Relaxed surfaces of Hf3Tc2Ni (P4/mmm)

Miller indices refer to the conventional cell with roughly a = 3.3 Å, c = 9.5 Å. A slab's termination, or an adsorbate's site, needn't be the most stable one. Unless it was free, the lattice is the bulk crystal's, which may come from another functional.

A (110) slab (12 Hf, 4 Ni and 8 Tc atoms), relaxed in RPBE:
24
Lattice="4.6588 0 0 0 9.6442 0 0 0 21.9882" pbc="T T F"
Hf 0 0 7.566
Tc 2.329 1.642 7.598
Hf 0 3.178 7.553
Hf 0 6.466 7.553
Tc 2.329 8.002 7.598
Ni 2.329 4.822 7.705
Ni 0 4.822 9.738
Hf 2.329 0 9.818
Tc 0 1.685 9.821
Hf 2.329 3.229 9.823
Hf 2.329 6.416 9.823
Tc 0 7.959 9.821
Hf 0 0 12.17
Tc 2.329 1.685 12.167
Hf 0 3.229 12.165
Ni 2.329 4.822 12.25
Hf 0 6.416 12.165
Tc 2.329 7.959 12.167
Ni 0 4.822 14.283
Hf 2.329 0 14.422
Tc 0 1.642 14.39
Hf 2.329 3.178 14.435
Hf 2.329 6.466 14.435
Tc 0 8.002 14.39

A (110) slab with S added as an adsorbate (24 Hf, 8 Ni, 1 S and 16 Tc atoms), relaxed in RPBE with the first 24 atoms held:
49
Lattice="9.3176 0 0 0 9.6442 0 0 0 21.9882" pbc="T T F"
Hf 0 0 6.316
Hf 4.659 0 6.316
Tc 2.329 1.642 6.348
Tc 6.988 1.642 6.348
Hf 0 3.178 6.303
Hf 4.659 3.178 6.303
Hf 0 6.466 6.303
Hf 4.659 6.466 6.303
Tc 2.329 8.002 6.348
Tc 6.988 8.002 6.348
Ni 2.329 4.822 6.455
Ni 6.988 4.822 6.455
Ni 0 4.822 8.488
Ni 4.659 4.822 8.488
Hf 2.329 0 8.568
Hf 6.988 0 8.568
Tc 0 1.685 8.571
Tc 4.659 1.685 8.571
Hf 2.329 3.229 8.573
Hf 6.988 3.229 8.573
Hf 2.329 6.416 8.573
Hf 6.988 6.416 8.573
Tc 0 7.959 8.571
Tc 4.659 7.959 8.571
Hf 0 0 10.911
Hf 4.659 0 10.946
Tc 2.315 1.688 10.936
Tc 7.003 1.688 10.936
Hf 0 3.247 10.868
Hf 4.659 3.216 10.904
Hf 0 6.397 10.868
Hf 4.659 6.428 10.904
Tc 2.315 7.957 10.936
Tc 7.003 7.957 10.936
Ni 2.34 4.822 10.984
Ni 6.978 4.822 10.984
Ni 0 4.822 12.994
Ni 4.659 4.822 12.997
Tc 4.659 1.631 13.154
Tc 0 1.688 13.178
Hf 2.338 3.179 13.178
Hf 6.98 3.179 13.178
Hf 2.338 6.465 13.178
Hf 6.98 6.465 13.178
Tc 0 7.957 13.178
Tc 4.659 8.013 13.154
Hf 2.335 0 13.255
Hf 6.983 0 13.255
S 0 0 14.822

A (110) slab with S added as an adsorbate (24 Hf, 8 Ni, 1 S and 16 Tc atoms), relaxed in RPBE with the first 24 atoms held:
49
Lattice="9.3176 0 0 0 9.6442 0 0 0 21.9882" pbc="T T F"
Hf 0 0 6.316
Hf 4.659 0 6.316
Tc 2.329 1.642 6.348
Tc 6.988 1.642 6.348
Hf 0 3.178 6.303
Hf 4.659 3.178 6.303
Hf 0 6.466 6.303
Hf 4.659 6.466 6.303
Tc 2.329 8.002 6.348
Tc 6.988 8.002 6.348
Ni 2.329 4.822 6.455
Ni 6.988 4.822 6.455
Ni 0 4.822 8.488
Ni 4.659 4.822 8.488
Hf 2.329 0 8.568
Hf 6.988 0 8.568
Tc 0 1.685 8.571
Tc 4.659 1.685 8.571
Hf 2.329 3.229 8.573
Hf 6.988 3.229 8.573
Hf 2.329 6.416 8.573
Hf 6.988 6.416 8.573
Tc 0 7.959 8.571
Tc 4.659 7.959 8.571
Hf 0 0.002 10.927
Hf 4.661 0 10.927
Tc 2.336 1.683 10.945
Tc 6.995 1.677 10.922
Hf 4.668 3.216 10.932
Hf 9.304 3.221 10.914
Ni 2.326 4.835 10.946
Hf 4.654 6.415 10.899
Hf 9.315 6.418 10.906
Tc 2.326 7.953 10.903
Tc 6.987 7.963 10.905
Ni 6.986 4.819 10.992
Ni 4.655 4.845 13.012
Ni 9.291 4.831 13.026
Tc 9.254 1.667 13.14
Tc 4.676 7.989 13.117
Tc 9.307 7.991 13.128
Hf 6.985 0.012 13.176
Tc 4.712 1.645 13.172
Hf 6.981 3.178 13.216
Hf 2.295 3.258 13.193
Hf 2.324 6.477 13.16
Hf 6.978 6.463 13.164
Hf 2.324 9.619 13.225
S 2.913 1.7 15.011
